Relaxed structures: F-43m GaAs(100) on Pnnm OsP2(101)

2 cells of GaAs(100) on 1 of OsP2(101), with [001] along [10-1]; the film is strained by +4.3% and +3.9% in the plane and −3.8% along its normal. The learned potential PET-MAD placed the film on the substrate, for up to three pairs of terminations. DFT then relaxed up to 6 Å on each side of the interface, with the rest of the substrate held and the rest of the film rigid, and the same atoms of each slab alone.

The interface (16 As, 16 Ga, 18 Os and 36 P atoms), relaxed in r2SCAN+rVV10:
86
Lattice="5.8719 0 0 0 5.8946 0 0 0 56" pbc="T T F"
P 2.208 5.129 6.85
P 5.146 3.721 6.854
Os 2.994 3.022 7.259
Os 0.06 5.828 7.26
P 3.725 0.76 7.366
P 0.787 2.197 7.365
P 3.655 3.693 9.286
P 0.72 5.153 9.287
Os 4.367 0.008 9.706
Os 1.428 2.942 9.703
P 2.166 0.752 10.097
P 5.098 2.198 10.097
P 2.19 3.696 11.796
P 5.126 5.146 11.796
Os 2.907 0 12.209
Os 5.843 2.947 12.209
P 0.689 0.748 12.622
P 3.625 2.199 12.622
P 0.727 3.696 14.335
P 3.663 5.146 14.335
Os 1.444 0 14.749
Os 4.38 2.947 14.749
P 5.098 0.748 15.162
P 2.162 2.199 15.162
P 5.136 3.696 16.875
P 2.2 5.146 16.875
Os 5.853 0 17.288
Os 2.917 2.947 17.288
P 3.634 0.748 17.702
P 0.698 2.199 17.702
P 3.672 3.696 19.415
P 0.736 5.146 19.415
Os 4.39 0 19.828
Os 1.454 2.947 19.828
P 2.171 0.748 20.242
P 5.107 2.199 20.242
P 2.209 3.696 21.955
P 5.145 5.146 21.955
Os 2.926 0 22.368
Os 5.862 2.947 22.368
P 0.708 0.748 22.782
P 3.644 2.199 22.782
P 0.738 3.699 24.489
P 3.665 5.139 24.506
Os 4.396 2.949 24.93
Os 1.457 5.884 24.892
P 5.099 0.736 25.323
P 2.179 2.195 25.303
P 5.09 3.74 27.119
P 2.166 5.149 27.085
Os 0 0.053 27.376
Os 2.902 2.961 27.432
P 0.746 2.205 27.707
P 3.578 0.761 27.849
Ga 4.492 5.425 29.544
As 0.679 0.764 29.905
As 3.254 3.439 29.902
Ga 4.646 1.897 31.235
Ga 1.743 4.821 31.29
As 0.233 3.368 32.64
As 3.211 0.418 32.671
Ga 1.739 1.913 34.006
Ga 4.679 4.853 34.024
As 0.275 0.433 35.373
As 3.211 3.381 35.373
Ga 4.679 1.907 36.732
Ga 1.743 4.854 36.732
As 3.211 0.433 38.091
As 0.275 3.381 38.091
Ga 1.743 1.907 39.45
Ga 4.679 4.854 39.45
As 0.275 0.433 40.809
As 3.211 3.381 40.809
Ga 4.679 1.907 42.168
Ga 1.743 4.854 42.168
As 3.211 0.433 43.527
As 0.275 3.381 43.527
Ga 1.743 1.907 44.886
Ga 4.679 4.854 44.886
As 0.272 0.43 46.238
As 3.216 3.385 46.235
Ga 4.679 1.907 47.632
Ga 1.741 4.851 47.63
As 3.365 0.278 49.085
As 0.116 3.538 49.088
Ga 1.736 1.904 49.155

The strained slab of F-43m GaAs(100) alone (16 As and 16 Ga atoms), relaxed in r2SCAN+rVV10:
32
Lattice="5.8719 0 0 0 5.8946 0 0 0 33.6" pbc="T T F"
Ga 4.7 4.848 7.051
As 0.45 0.58 7.153
As 3.078 3.221 7.153
Ga 4.7 1.901 8.623
Ga 1.764 4.848 8.625
As 3.227 0.432 10.011
As 0.303 3.368 10.011
Ga 1.766 1.9 11.37
Ga 4.701 4.848 11.362
As 0.299 0.425 12.724
As 3.235 3.373 12.724
Ga 4.703 1.899 14.083
Ga 1.767 4.846 14.083
As 3.235 0.425 15.442
As 0.299 3.373 15.442
Ga 1.767 1.899 16.802
Ga 4.703 4.846 16.802
As 0.299 0.425 18.16
As 3.235 3.373 18.16
Ga 4.703 1.899 19.52
Ga 1.767 4.846 19.52
As 3.235 0.425 20.879
As 0.299 3.373 20.879
Ga 1.767 1.899 22.238
Ga 4.703 4.846 22.238
As 0.296 0.421 23.589
As 3.239 3.377 23.587
Ga 4.702 1.899 24.983
Ga 1.765 4.843 24.982
As 3.388 0.269 26.437
As 0.14 3.53 26.439
Ga 1.759 1.895 26.507

The interface (16 As, 16 Ga, 18 Os and 36 P atoms), relaxed in r2SCAN+rVV10:
86
Lattice="5.8719 0 0 0 5.8946 0 0 0 57.6" pbc="T T F"
P 5.146 3.721 6.836
P 2.208 5.129 6.832
Os 2.994 3.022 7.241
Os 0.06 5.828 7.243
P 3.725 0.76 7.348
P 0.787 2.197 7.347
P 3.655 3.693 9.268
P 0.72 5.153 9.269
Os 4.367 0.008 9.688
Os 1.428 2.942 9.685
P 2.166 0.752 10.079
P 5.098 2.198 10.079
P 2.19 3.696 11.778
P 5.126 5.146 11.778
Os 2.907 0 12.191
Os 5.843 2.947 12.191
P 0.689 0.748 12.604
P 3.625 2.199 12.604
P 0.727 3.696 14.318
P 3.663 5.146 14.318
Os 1.444 0 14.731
Os 4.38 2.947 14.731
P 5.098 0.748 15.144
P 2.162 2.199 15.144
P 5.136 3.696 16.857
P 2.2 5.146 16.857
Os 5.853 0 17.271
Os 2.917 2.947 17.271
P 3.634 0.748 17.684
P 0.698 2.199 17.684
P 3.672 3.696 19.397
P 0.736 5.146 19.397
Os 4.39 0 19.811
Os 1.454 2.947 19.811
P 2.171 0.748 20.224
P 5.107 2.199 20.224
P 2.209 3.696 21.937
P 5.145 5.146 21.937
Os 2.926 0 22.35
Os 5.862 2.947 22.35
P 0.708 0.748 22.764
P 3.644 2.199 22.764
P 0.736 3.688 24.49
P 3.675 5.136 24.472
Os 4.392 2.943 24.884
Os 1.469 5.878 24.9
P 5.113 0.737 25.282
P 2.179 2.188 25.303
P 5.078 3.687 27.08
P 2.153 5.119 27.099
Os 2.914 2.862 27.393
Os 5.836 5.865 27.377
P 3.685 0.709 27.804
P 0.64 2.15 27.782
As 1.605 3.293 29.47
Ga 0.178 5.275 29.796
Ga 3.473 1.838 29.971
As 1.75 0.576 31.343
As 4.745 3.565 31.274
Ga 0.321 2.102 32.674
Ga 3.221 4.946 32.661
As 4.707 0.573 33.996
As 1.77 3.528 34.061
Ga 3.242 2.053 35.383
Ga 0.306 5 35.383
As 1.774 0.58 36.742
As 4.71 3.527 36.742
Ga 0.306 2.053 38.101
Ga 3.242 5 38.101
As 4.71 0.58 39.46
As 1.774 3.527 39.46
Ga 3.242 2.053 40.819
Ga 0.306 5 40.819
As 1.774 0.58 42.178
As 4.71 3.527 42.178
Ga 0.306 2.053 43.538
Ga 3.242 5 43.538
As 4.71 0.58 44.897
As 1.774 3.527 44.897
Ga 3.224 2.07 46.263
Ga 0.321 4.982 46.255
As 1.772 0.573 47.64
As 4.714 3.526 47.644
Ga 5.797 1.661 48.89
Ga 3.631 5.381 48.891
As 4.663 0.628 50.649

The strained slab of F-43m GaAs(100) alone (16 As and 16 Ga atoms), relaxed in r2SCAN+rVV10:
32
Lattice="5.8719 0 0 0 5.8946 0 0 0 35.84" pbc="T T F"
As 1.727 3.122 6.733
Ga 2.775 2.025 8.487
Ga 0.634 4.174 8.487
As 1.704 0.155 9.738
As 4.643 3.099 9.742
Ga 0.226 1.615 11.124
Ga 3.192 4.594 11.12
As 4.645 0.156 12.496
As 1.71 3.104 12.476
Ga 3.177 1.63 13.842
Ga 0.241 4.577 13.842
As 1.709 0.156 15.201
As 4.645 3.103 15.201
Ga 0.241 1.63 16.56
Ga 3.177 4.577 16.56
As 4.645 0.156 17.919
As 1.709 3.103 17.919
Ga 3.177 1.63 19.278
Ga 0.241 4.577 19.278
As 1.709 0.156 20.637
As 4.645 3.103 20.637
Ga 0.241 1.63 21.996
Ga 3.177 4.577 21.996
As 4.645 0.156 23.355
As 1.709 3.103 23.355
Ga 3.159 1.647 24.721
Ga 0.256 4.559 24.714
As 1.708 0.149 26.099
As 4.649 3.102 26.102
Ga 5.732 1.238 27.349
Ga 3.566 4.958 27.35
As 4.598 0.205 29.108
